Relaxed structures from a DFT study of a regular Si-N bond near the interface of nitrided SiO2 on the polar faces of 4H-SiC

They can include metastable forms and reference structures, such as a clean host or a free molecule. Learned potentials proposed many of the starting structures, and made any amorphous part.

A reaction's end (C83H5N13O62Si122), relaxed in r2SCAN:
285
Lattice="11.0972 0 0 -0.4268 11.089 0 -0.4669 -0.38 26.8402" pbc="T T T"
C 7.984 0.701 0.544
C 2.026 2.058 0.713
C 3.286 7.288 0.694
C 0.208 7.947 0.684
C 10.129 2.939 0.795
C 6.34 6.515 0.754
N 5.005 1.377 0.923
C 1.215 5.057 0.863
N 8.374 8.786 0.886
N 5.405 9.566 0.866
N 2.449 10.249 0.941
N 10.543 10.97 0.896
N 7.094 3.607 0.97
N 4.193 4.284 0.971
N 9.25 5.823 1.005
Si 9.728 1.134 1.307
Si 5.027 7.852 1.28
Si 1.994 8.55 1.331
Si 10.046 9.288 1.294
Si 7.103 10.007 1.254
Si 1.576 0.324 1.36
Si 6.68 1.902 1.351
Si 3.757 2.588 1.361
Si 0.763 3.331 1.424
Si 8.776 4.135 1.43
Si 5.841 4.776 1.435
Si 2.944 5.514 1.425
Si 8.048 7.076 1.403
Si 4.138 10.758 1.361
Si -0.159 6.249 1.465
C 1.577 0.378 3.249
C 9.683 1.133 3.212
C 6.709 1.856 3.242
C 4.993 7.772 3.197
C 1.992 8.497 3.228
C 10.125 9.238 3.209
C 7.128 10.028 3.184
C 4.142 10.733 3.248
C 3.712 2.591 3.258
C 0.745 3.333 3.291
C 8.831 4.088 3.297
C 5.855 4.828 3.301
C 2.882 5.563 3.293
C -0.12 6.287 3.316
C 7.98 7.056 3.277
Si 8.837 10.486 3.844
Si 6.276 0.14 3.877
Si 3.287 0.869 3.89
Si 0.299 1.604 3.884
Si 8.407 2.353 3.888
Si 5.426 3.089 3.898
Si 2.453 3.828 3.912
Si 10.547 4.561 3.921
Si 7.556 5.328 3.92
Si 4.583 6.063 3.904
Si 1.591 6.786 3.906
Si 9.69 7.538 3.904
Si 6.699 8.297 3.859
Si 3.71 9.006 3.862
Si 0.721 9.738 3.872
C 6.276 0.138 5.779
C 3.29 0.873 5.785
C 0.3 1.607 5.776
C 8.412 2.351 5.782
C 5.432 3.093 5.787
C 2.447 3.834 5.796
C 10.549 4.569 5.801
C 7.557 5.324 5.801
C 4.58 6.063 5.792
C 1.588 6.791 5.797
C 9.688 7.537 5.791
C 6.695 8.282 5.768
C 3.711 9.004 5.771
C 0.727 9.736 5.771
C 8.836 10.48 5.752
Si 1.581 0.37 6.396
Si 9.69 1.11 6.392
Si 6.707 1.86 6.414
Si 3.727 2.6 6.409
Si 0.735 3.335 6.406
Si 8.833 4.084 6.405
Si 5.852 4.824 6.419
Si 2.876 5.563 6.413
Si -0.128 6.304 6.409
Si 7.979 7.05 6.416
Si 4.994 7.784 6.415
Si 2.008 8.513 6.419
Si 10.117 9.258 6.408
Si 7.128 9.999 6.403
Si 4.141 10.729 6.41
C 1.584 0.367 8.278
C 9.69 1.106 8.272
C 6.707 1.864 8.305
C 3.733 2.605 8.289
C 0.736 3.338 8.288
C 8.828 4.09 8.279
C 5.848 4.823 8.309
C 2.878 5.564 8.293
C -0.133 6.31 8.287
C 7.981 7.046 8.31
C 4.993 7.779 8.308
C 2.006 8.513 8.319
C 10.119 9.262 8.304
C 7.127 9.996 8.299
C 4.14 10.728 8.308
Si -0.116 -0.104 8.933
Si 7.987 0.631 8.933
Si 4.997 1.368 8.938
Si 2.034 2.081 8.887
Si 10.094 2.839 8.867
Si 7.131 3.594 8.935
Si 4.144 4.329 8.947
Si 1.164 5.097 8.891
Si 9.268 5.806 8.932
Si 6.272 6.548 8.943
Si 8.412 8.774 8.938
Si 5.42 9.497 8.945
Si 3.288 7.281 8.955
Si 0.292 8.024 8.95
Si 2.43 10.237 8.952
C 2.045 2.071 10.75
C 10.087 2.838 10.718
C -0.109 -0.094 10.84
C 7.988 0.636 10.832
C 4.993 1.369 10.834
C 7.139 3.6 10.831
C 1.165 5.109 10.753
C 9.272 5.804 10.836
C 6.275 6.548 10.84
C 8.415 8.782 10.834
C 5.414 9.487 10.847
C 4.147 4.331 10.857
C 3.28 7.274 10.864
C 0.28 8.021 10.861
C 2.424 10.232 10.866
Si 0.732 3.337 11.157
Si 9.709 1.147 11.44
Si 6.7 1.876 11.444
Si 8.866 4.067 11.442
Si 7.99 7.051 11.44
Si 1.59 0.398 11.504
Si 3.705 2.603 11.465
Si 5.865 4.825 11.481
Si 2.845 5.544 11.493
Si -0.12 6.28 11.492
Si 4.986 7.755 11.496
Si 1.985 8.499 11.49
Si 10.118 9.284 11.478
Si 7.12 10.002 11.457
Si 4.14 10.729 11.464
C 0.735 3.332 12.882
C 9.726 1.174 13.341
C 6.685 1.887 13.315
C 7.998 7.062 13.306
C 7.11 10.012 13.346
C 3.689 2.615 13.376
C 8.902 4.053 13.364
C 5.905 4.835 13.397
C 2.826 5.507 13.433
C -0.127 6.258 13.449
C 4.968 7.727 13.42
C 1.968 8.491 13.377
C 10.113 9.317 13.389
C 4.137 10.717 13.356
C 1.592 0.421 13.497
Si 0.359 1.843 13.906
Si 8.407 2.361 13.934
Si 2.214 3.74 13.896
Si -0.372 4.387 13.909
Si 7.663 5.335 13.93
Si 3.684 8.989 13.935
Si 6.255 0.163 13.95
Si 3.334 0.892 14.012
Si 5.423 3.131 13.995
Si 9.677 7.589 13.962
Si 6.699 8.267 13.977
Si 8.804 10.557 13.951
Si 4.553 5.967 14.061
Si 1.57 6.739 14.089
Si 0.717 9.75 14.076
C 0.738 3.303 15.204
O 7.953 5.458 15.546
H 6.711 8.26 15.458
O 3.638 0.973 15.639
O 8.388 2.191 15.576
O 3.488 8.957 15.56
O 8.554 10.74 15.588
N 6.299 0.411 15.695
O 4.554 5.685 15.703
N 9.501 7.788 15.674
N 5.377 3.107 15.757
N 0.733 9.44 15.827
N 1.641 6.81 15.87
Si 7.92 0.752 16.203
Si 5.058 1.468 16.3
H 0.725 3.278 16.293
Si 2.134 8.454 16.302
Si 8.992 6.328 16.433
Si 5.015 4.499 16.738
O 10.37 5.46 16.685
Si -0.626 8.785 16.706
Si 0.618 6.268 17.18
O 6.131 5.173 17.716
O 0.032 7.694 17.73
O 7.905 0.857 17.782
O 3.919 3.936 17.838
O 8.242 6.765 17.767
O 2.591 8.449 17.831
O 9.744 9.688 17.838
O 4.909 1.52 17.918
H 9.704 3.171 17.89
Si 6.889 6.342 18.531
H 10.014 3.037 18.55
O 1.163 5.662 18.607
O 5.98 7.676 18.698
O 0.316 0.625 18.813
Si 4.004 2.596 18.762
O 2.524 1.994 18.987
Si 10.02 10.47 19.222
Si 7.631 0.393 19.296
Si 2.484 8.855 19.376
O 6.048 10.336 19.358
O 2.112 10.427 19.423
Si 1.738 0.737 19.585
O 9.027 -0.207 19.806
Si 5.554 8.828 19.756
O 7.443 5.792 19.939
Si 0.688 6.376 20.028
O 3.965 8.755 20.002
O 7.417 1.748 20.148
O 10.147 6.215 20.122
O 1.442 7.835 20.099
O 4.64 2.82 20.222
O -0.372 9.8 20.56
Si 8.81 5.526 20.765
O 8.936 3.901 20.915
O 1.397 0.87 21.179
O 6.238 8.425 21.159
Si 7.922 2.712 21.363
O 1.198 5.647 21.389
Si 5.13 2.618 21.745
Si 0.205 10.666 21.831
O 6.549 3.383 21.926
O 5.434 1.072 22.149
O 8.57 6.176 22.216
O 7.587 10.419 22.161
O 8.653 1.826 22.51
Si 6.6 9.2 22.514
O 10.52 0.021 22.781
O 3.979 3.117 22.75
O 1.266 9.902 22.792
Si 8.966 0.315 23.006
Si 1.293 5.779 22.993
O 5.296 9.807 23.244
O 2.344 6.921 23.441
Si 5.274 0.238 23.528
Si 7.727 6.619 23.499
O 7.326 8.172 23.484
O 1.83 4.372 23.55
O 6.398 5.706 23.663
O -0.101 6.123 23.726
O 3.714 0.23 23.866
Si 3.183 3.659 24.037
Si 2.035 10.357 24.153
O 8.616 0 24.573
O 4.588 7.316 24.689
O 6.137 0.864 24.771
O 4.201 4.677 24.777
Si 5.296 5.86 24.825
O 8.635 6.529 24.812
Si 2.991 7.523 24.786
O 2.574 9.059 24.927
O 1.502 0.128 25.121
O 2.647 2.531 25.067
Si 10.127 6.047 25.091
O -0.056 2.154 25.204
O 8.268 2.362 25.345
Si 7.597 0.861 25.511
O 9.982 4.464 25.456
Si 1.422 1.649 25.677
Si 9.732 2.907 25.817
O 2.527 6.701 26.116
O -0.286 7.142 26.114
O 6.13 5.863 26.204
H 0.793 4.684 26.613

A reaction's end (C83H5N13O62Si122), relaxed in r2SCAN:
285
Lattice="11.0972 0 0 -0.4268 11.089 0 -0.4669 -0.38 26.8402" pbc="T T T"
C 7.99 0.706 0.545
C 2.031 2.062 0.716
C 3.29 7.292 0.7
C 0.211 7.952 0.693
C 10.134 2.942 0.799
C 6.346 6.518 0.757
N 5.01 1.381 0.924
C 1.219 5.061 0.866
N 8.38 8.789 0.888
N 5.41 9.569 0.867
N 2.453 10.252 0.942
N 10.548 10.973 0.9
N 7.1 3.611 0.972
N 4.198 4.288 0.974
N 9.256 5.827 1.006
Si 9.734 1.138 1.312
Si 5.032 7.856 1.284
Si 1.997 8.554 1.337
Si 10.05 9.292 1.302
Si 7.109 10.01 1.256
Si 1.581 0.327 1.364
Si 6.685 1.906 1.354
Si 3.762 2.592 1.365
Si 0.768 3.335 1.43
Si 8.782 4.139 1.435
Si 5.847 4.78 1.439
Si 2.949 5.517 1.43
Si 8.055 7.079 1.407
Si 4.143 10.761 1.363
Si -0.153 6.252 1.472
C 9.689 1.137 3.215
C 6.715 1.859 3.244
C 4.999 7.775 3.198
C 1.996 8.5 3.232
C 10.13 9.242 3.215
C 7.135 10.032 3.185
C 4.146 10.736 3.248
C 1.582 0.382 3.252
C 3.717 2.594 3.26
C 0.75 3.337 3.295
C 8.838 4.09 3.3
C 5.861 4.831 3.304
C 2.887 5.566 3.296
C -0.114 6.289 3.321
C 7.987 7.059 3.28
Si 6.281 0.142 3.877
Si 3.291 0.873 3.893
Si 0.305 1.608 3.89
Si 8.414 2.356 3.892
Si 5.43 3.091 3.9
Si 2.458 3.831 3.917
Si 10.553 4.563 3.928
Si 7.564 5.329 3.925
Si 4.587 6.065 3.907
Si 1.596 6.789 3.911
Si 9.697 7.541 3.91
Si 6.706 8.299 3.859
Si 3.715 9.008 3.863
Si 0.727 9.743 3.878
Si 8.843 10.491 3.85
C 6.281 0.138 5.776
C 3.295 0.876 5.786
C 0.307 1.612 5.782
C 8.42 2.353 5.784
C 5.435 3.095 5.787
C 2.452 3.836 5.8
C 10.556 4.571 5.807
C 7.567 5.324 5.805
C 4.584 6.064 5.793
C 1.593 6.794 5.8
C 9.697 7.539 5.796
C 6.703 8.284 5.765
C 3.716 9.005 5.768
C 0.733 9.743 5.775
C 8.844 10.486 5.758
Si 1.588 0.378 6.405
Si 9.698 1.118 6.404
Si 6.713 1.861 6.408
Si 3.729 2.601 6.415
Si 0.742 3.338 6.419
Si 8.844 4.082 6.417
Si 5.859 4.825 6.416
Si 2.878 5.565 6.42
Si -0.119 6.304 6.419
Si 7.987 7.051 6.416
Si 5.002 7.786 6.409
Si 2.012 8.518 6.42
Si 10.125 9.262 6.413
Si 7.135 10 6.4
Si 4.146 10.73 6.406
C 1.59 0.377 8.288
C 9.702 1.116 8.287
C 6.713 1.864 8.29
C 3.732 2.604 8.296
C 0.745 3.341 8.3
C 8.843 4.085 8.293
C 5.857 4.825 8.299
C 2.877 5.565 8.302
C -0.122 6.306 8.298
C 7.99 7.048 8.308
C 5.002 7.781 8.298
C 2.009 8.519 8.317
C 10.128 9.263 8.306
C 7.135 9.997 8.291
C 4.143 10.727 8.3
Si -0.108 -0.102 8.941
Si 7.992 0.633 8.924
Si 5.007 1.364 8.923
Si 2.029 2.092 8.919
Si 10.121 2.846 8.91
Si 7.137 3.591 8.925
Si 4.154 4.33 8.937
Si 1.165 5.084 8.921
Si 9.276 5.808 8.936
Si 6.281 6.55 8.934
Si 3.296 7.29 8.94
Si 8.419 8.777 8.935
Si 5.427 9.5 8.934
Si 0.297 8.021 8.955
Si 2.432 10.245 8.954
C -0.102 -0.097 10.841
C 7.992 0.636 10.809
C 5.008 1.357 10.806
C 2.043 2.084 10.793
C 10.127 2.848 10.779
C 7.14 3.594 10.81
C 4.161 4.334 10.838
C 1.17 5.094 10.799
C 9.275 5.806 10.834
C 6.285 6.55 10.83
C 3.293 7.291 10.837
C 8.421 8.785 10.829
C 5.42 9.491 10.834
C 0.284 8.012 10.868
C 2.42 10.242 10.869
Si 0.762 3.34 11.333
Si 9.706 1.135 11.44
Si 6.71 1.869 11.429
Si 3.739 2.592 11.435
Si 8.857 4.07 11.439
Si 7.998 7.055 11.434
Si 7.125 10.008 11.444
Si 1.58 0.406 11.537
Si 5.877 4.823 11.461
Si 2.871 5.565 11.452
Si -0.126 6.268 11.514
Si 4.999 7.763 11.474
Si 1.992 8.504 11.467
Si 10.124 9.285 11.478
Si 4.142 10.73 11.452
C 0.836 3.349 13.108
C 9.702 1.139 13.299
C 6.707 1.875 13.293
C 3.771 2.596 13.306
C 8.861 4.064 13.312
C 8.004 7.07 13.3
C 7.105 10.011 13.332
C 4.127 10.714 13.345
C 5.913 4.838 13.382
C 2.884 5.563 13.358
C 4.989 7.741 13.402
C 1.976 8.484 13.364
C 10.115 9.313 13.393
C 1.571 0.425 13.538
C -0.149 6.239 13.491
Si 6.249 0.163 13.931
Si 8.435 2.361 13.932
Si 2.447 3.795 13.884
Si 7.665 5.335 13.9
Si 3.697 8.987 13.914
Si 8.794 10.559 13.93
Si 3.323 0.905 13.993
Si 0.242 1.845 14.048
Si 5.465 3.114 13.96
Si 10.628 4.284 14.045
Si 4.588 5.99 14.013
Si 1.565 6.725 13.967
Si 9.681 7.587 13.957
Si 6.711 8.279 13.962
Si 0.726 9.748 14.053
C -0.173 3.049 15.374
H 2.495 3.8 15.36
H 6.715 8.265 15.445
O 7.937 5.465 15.529
O 3.622 0.986 15.62
O 8.26 2.173 15.56
O 3.509 8.899 15.552
O 8.54 10.733 15.575
N 6.26 0.373 15.684
N 5.382 3.105 15.73
O 4.504 5.693 15.679
N 9.511 7.78 15.68
N 0.761 9.357 15.808
N 1.744 6.697 15.933
H 2.619 6.16 16.053
Si 7.881 0.727 16.182
Si 5.046 1.466 16.275
H 10.415 2.915 16.315
Si 2.166 8.48 16.333
Si 8.925 6.355 16.439
Si 5.006 4.485 16.703
Si -0.618 8.773 16.699
O 10.273 5.474 16.809
Si 0.541 6.203 17.271
O 6.103 5.194 17.683
O 8.143 6.859 17.733
O 0.088 7.693 17.706
O 7.889 0.829 17.767
O 3.912 3.943 17.82
O 2.642 8.402 17.849
O 9.804 9.693 17.836
O 4.894 1.525 17.895
Si 6.825 6.37 18.52
Si 3.982 2.593 18.736
O 1.154 5.634 18.661
O 5.868 7.664 18.727
O 0.229 0.69 18.869
O 2.499 1.994 18.953
Si 9.994 10.477 19.235
Si 7.596 0.366 19.272
O 5.982 10.342 19.341
O 2.014 10.42 19.313
Si 2.448 8.867 19.381
Si 1.696 0.757 19.561
Si 5.494 8.845 19.776
O 8.535 10.786 19.779
O 7.426 5.815 19.909
O 7.415 1.723 20.13
O 10.128 6.225 20.118
Si 0.667 6.378 20.073
O 1.408 7.84 20.099
O 3.905 8.816 20.061
O 4.607 2.804 20.206
O -0.389 9.819 20.574
Si 8.782 5.523 20.744
O 8.911 3.897 20.852
O 1.443 0.857 21.173
O 6.214 8.451 21.16
Si 7.905 2.709 21.33
O 1.181 5.653 21.421
Si 5.111 2.62 21.729
Si 0.209 10.685 21.837
O 6.532 3.391 21.879
O 5.43 1.081 22.15
O 8.553 6.144 22.207
O 7.601 10.425 22.163
O 8.633 1.844 22.495
Si 6.606 9.212 22.517
O 3.971 3.131 22.741
O 10.525 0.078 22.77
O 1.253 9.905 22.803
Si 8.965 0.34 23.003
Si 1.288 5.784 23.026
O 5.312 9.822 23.261
Si 5.277 0.251 23.534
Si 7.721 6.609 23.493
O 2.344 6.927 23.451
O 7.334 8.165 23.461
O 1.824 4.375 23.571
O 6.39 5.703 23.661
O -0.109 6.136 23.741
O 3.713 0.233 23.86
Si 3.184 3.66 24.041
Si 2.035 10.362 24.159
O 8.617 0.018 24.568
O 4.592 7.318 24.692
O 6.137 0.884 24.774
O 4.201 4.677 24.78
Si 5.296 5.86 24.831
O 8.627 6.526 24.807
Si 2.996 7.53 24.795
O 2.582 9.066 24.929
O 1.503 0.132 25.126
O 2.655 2.526 25.066
Si 10.118 6.053 25.106
O -0.05 2.162 25.207
O 8.273 2.372 25.347
Si 7.598 0.873 25.515
O 9.984 4.469 25.462
Si 1.425 1.653 25.683
Si 9.737 2.912 25.824
O 2.528 6.708 26.121
O -0.295 7.151 26.122
O 6.133 5.864 26.206
H 0.797 4.688 26.616

A reaction's end (C83H5N13O62Si122), relaxed in r2SCAN:
285
Lattice="11.0972 0 0 -0.4268 11.089 0 -0.4669 -0.38 26.8402" pbc="T T T"
C 7.991 0.715 0.545
C 2.032 2.079 0.72
C 3.285 7.306 0.727
C 0.203 7.975 0.733
C 10.134 2.953 0.806
C 6.346 6.528 0.772
N 5.012 1.391 0.925
C 1.219 5.078 0.869
N 8.384 8.802 0.895
N 5.413 9.579 0.87
N 2.456 10.264 0.95
N 10.549 10.986 0.904
N 7.103 3.623 0.976
N 4.201 4.301 0.977
N 9.26 5.843 1.016
Si 9.734 1.149 1.312
Si 5.034 7.867 1.289
Si 10.05 9.31 1.322
Si 7.111 10.021 1.257
Si 1.583 0.34 1.363
Si 6.688 1.916 1.353
Si 3.766 2.603 1.364
Si 0.769 3.35 1.43
Si 8.784 4.151 1.437
Si 5.85 4.79 1.445
Si 2.95 5.528 1.436
Si 8.057 7.093 1.412
Si 1.997 8.57 1.357
Si 4.147 10.771 1.364
Si -0.15 6.267 1.487
C 9.693 1.145 3.214
C 6.722 1.867 3.242
C 5.005 7.784 3.202
C 2.001 8.512 3.244
C 10.133 9.256 3.225
C 7.14 10.04 3.186
C 4.154 10.744 3.249
C 1.588 0.39 3.251
C 3.724 2.602 3.258
C 0.756 3.346 3.293
C 8.843 4.1 3.301
C 5.868 4.837 3.307
C 2.893 5.573 3.299
C -0.109 6.298 3.33
C 7.992 7.069 3.283
Si 6.289 0.15 3.876
Si 3.299 0.879 3.888
Si 0.31 1.616 3.883
Si 8.419 2.364 3.889
Si 5.439 3.098 3.898
Si 2.465 3.838 3.912
Si 10.559 4.57 3.926
Si 7.57 5.34 3.923
Si 4.596 6.073 3.905
Si 1.603 6.797 3.913
Si 9.701 7.551 3.912
Si 6.712 8.309 3.861
Si 3.723 9.017 3.866
Si 0.732 9.753 3.88
Si 8.847 10.5 3.852
C 6.295 0.145 5.775
C 3.307 0.878 5.779
C 0.315 1.614 5.771
C 8.431 2.358 5.78
C 5.45 3.099 5.784
C 2.464 3.839 5.791
C 10.566 4.575 5.801
C 7.577 5.332 5.8
C 4.599 6.07 5.788
C 1.605 6.797 5.797
C 9.705 7.545 5.794
C 6.714 8.29 5.767
C 3.73 9.01 5.769
C 0.743 9.744 5.773
C 8.852 10.488 5.754
Si 1.597 0.378 6.39
Si 9.708 1.116 6.391
Si 6.727 1.866 6.408
Si 3.745 2.604 6.399
Si 0.753 3.339 6.402
Si 8.852 4.09 6.403
Si 5.873 4.83 6.413
Si 2.895 5.568 6.405
Si -0.11 6.311 6.406
Si 7.997 7.057 6.416
Si 5.015 7.79 6.409
Si 2.026 8.52 6.414
Si 10.134 9.266 6.408
Si 7.147 10.005 6.402
Si 4.162 10.736 6.401
C 1.603 0.37 8.266
C 9.714 1.106 8.27
C 6.734 1.866 8.295
C 3.755 2.603 8.272
C 0.758 3.338 8.28
C 8.853 4.092 8.273
C 5.876 4.825 8.297
C 2.903 5.564 8.279
C -0.11 6.313 8.279
C 8.006 7.048 8.308
C 5.02 7.781 8.297
C 2.03 8.517 8.307
C 10.141 9.264 8.3
C 7.153 9.997 8.295
C 4.168 10.732 8.293
Si -0.093 -0.106 8.931
Si 8.011 0.631 8.927
Si 5.025 1.372 8.92
Si 2.058 2.08 8.875
Si 10.116 2.839 8.862
Si 7.159 3.596 8.926
Si 4.173 4.325 8.922
Si 1.187 5.096 8.871
Si 9.293 5.808 8.927
Si 6.298 6.55 8.937
Si 3.317 7.283 8.936
Si 0.316 8.027 8.94
Si 8.438 8.774 8.938
Si 5.447 9.497 8.934
Si 2.457 10.246 8.928
C 2.071 2.065 10.736
C 10.111 2.831 10.712
C 1.195 5.102 10.726
C -0.083 -0.106 10.841
C 8.016 0.63 10.823
C 5.028 1.374 10.808
C 7.172 3.599 10.819
C 4.183 4.319 10.816
C 9.305 5.801 10.829
C 6.305 6.545 10.835
C 3.314 7.271 10.836
C 0.313 8.021 10.846
C 8.445 8.775 10.834
C 5.446 9.485 10.834
C 2.461 10.247 10.823
Si 0.76 3.333 11.133
Si 9.735 1.135 11.436
Si 6.733 1.875 11.43
Si 3.736 2.599 11.438
Si 8.896 4.065 11.437
Si 2.886 5.526 11.436
Si 8.022 7.043 11.44
Si 2.029 8.523 11.435
Si 4.176 10.739 11.429
Si 1.62 0.387 11.489
Si 5.891 4.816 11.457
Si -0.081 6.276 11.47
Si 5.014 7.753 11.485
Si 10.147 9.268 11.489
Si 7.151 9.997 11.452
C 0.76 3.316 12.856
C 9.752 1.152 13.335
C 6.722 1.886 13.299
C 3.719 2.605 13.347
C 2.878 5.474 13.338
C 8.034 7.041 13.308
C 2.031 8.537 13.289
C 7.145 10.003 13.34
C 4.181 10.739 13.303
C 8.933 4.053 13.367
C 5.923 4.818 13.366
C -0.053 6.253 13.424
C 4.997 7.726 13.419
C 10.138 9.275 13.418
C 1.619 0.394 13.488
Si 6.289 0.162 13.926
Si 0.385 1.816 13.873
Si 8.442 2.352 13.928
Si 2.245 3.723 13.851
Si -0.332 4.379 13.888
Si 7.662 5.317 13.917
Si 1.694 6.789 13.922
Si 3.736 9.034 13.909
Si 3.361 0.884 13.98
Si 5.451 3.117 13.978
Si 4.577 5.95 14.02
Si 9.722 7.523 13.98
Si 6.735 8.258 13.972
Si 8.838 10.533 13.969
Si 0.756 9.706 14.068
C 0.751 3.238 15.168
O 7.809 5.436 15.547
H 6.757 8.259 15.453
O 3.581 9.208 15.534
O 3.648 0.98 15.604
O 8.414 2.174 15.566
N 2.118 6.941 15.569
O 8.576 10.717 15.607
N 6.317 0.395 15.671
N 5.409 3.078 15.746
O 4.557 5.62 15.67
N 9.578 7.589 15.708
N 0.808 9.285 15.807
H 2.643 6.187 15.979
Si 7.935 0.739 16.189
H 0.742 3.16 16.25
Si 5.07 1.439 16.277
Si 2.315 8.484 16.254
Si 8.807 6.269 16.512
Si 5.006 4.446 16.73
H 1.295 4.963 16.722
Si -0.427 8.466 16.717
O 9.913 5.22 17.111
Si 0.337 5.639 17.553
O 0.29 7.268 17.561
O 7.96 6.944 17.691
O 7.884 0.855 17.768
O 3.858 3.876 17.781
O 6.038 5.155 17.773
O 2.713 8.362 17.803
O 4.876 1.484 17.891
O 10.049 9.332 17.936
Si 6.716 6.401 18.556
Si 3.904 2.525 18.7
O 2.413 1.907 18.831
O 5.714 7.656 18.757
O 0.111 0.573 18.855
O 0.826 5.304 19.061
Si 7.586 0.281 19.239
O 1.899 10.342 19.215
Si 9.986 10.28 19.23
Si 2.396 8.807 19.316
O 5.886 10.354 19.299
Si 1.61 0.682 19.482
O 8.453 10.494 19.602
Si 5.391 8.871 19.782
O 7.341 5.905 19.956
O 1.34 7.787 20.019
O 7.497 1.612 20.149
O 3.808 8.844 20.1
O 4.471 2.724 20.196
Si 0.512 6.39 20.224
O 9.969 6.413 20.262
O -0.445 9.772 20.654
O 8.842 3.92 20.773
Si 8.682 5.553 20.786
O 1.429 0.822 21.101
O 6.156 8.517 21.153
Si 7.877 2.708 21.286
O 1.051 5.745 21.582
Si 5.04 2.623 21.705
O 6.471 3.389 21.757
Si 0.185 10.702 21.843
O 7.626 10.464 22.124
O 5.393 1.107 22.175
O 8.485 6.007 22.311
O 8.586 1.908 22.515
Si 6.62 9.257 22.493
O 3.936 3.19 22.736
O 10.521 0.18 22.761
O 1.222 9.939 22.831
Si 8.952 0.398 22.991
Si 1.231 5.837 23.157
O 5.357 9.864 23.294
O 7.366 8.185 23.399
Si 7.673 6.618 23.535
O 2.329 6.957 23.521
Si 5.268 0.275 23.558
O 1.773 4.412 23.66
O 6.313 5.754 23.681
O -0.16 6.213 23.849
O 3.705 0.236 23.881
Si 3.154 3.692 24.055
Si 2.012 10.387 24.179
O 8.591 0.041 24.547
O 6.117 0.924 24.799
O 4.157 4.711 24.809
O 4.571 7.364 24.79
Si 5.25 5.89 24.872
O 8.546 6.561 24.878
Si 2.974 7.573 24.854
O 2.553 9.104 24.973
O 1.478 0.158 25.141
O 2.66 2.529 25.065
O -0.05 2.209 25.214
Si 10.038 6.089 25.179
O 8.266 2.385 25.359
Si 7.588 0.89 25.516
O 9.935 4.496 25.491
Si 1.418 1.681 25.69
Si 9.726 2.932 25.834
O 6.118 5.85 26.226
O 2.482 6.737 26.158
O -0.343 7.185 26.172
H 0.792 4.711 26.618
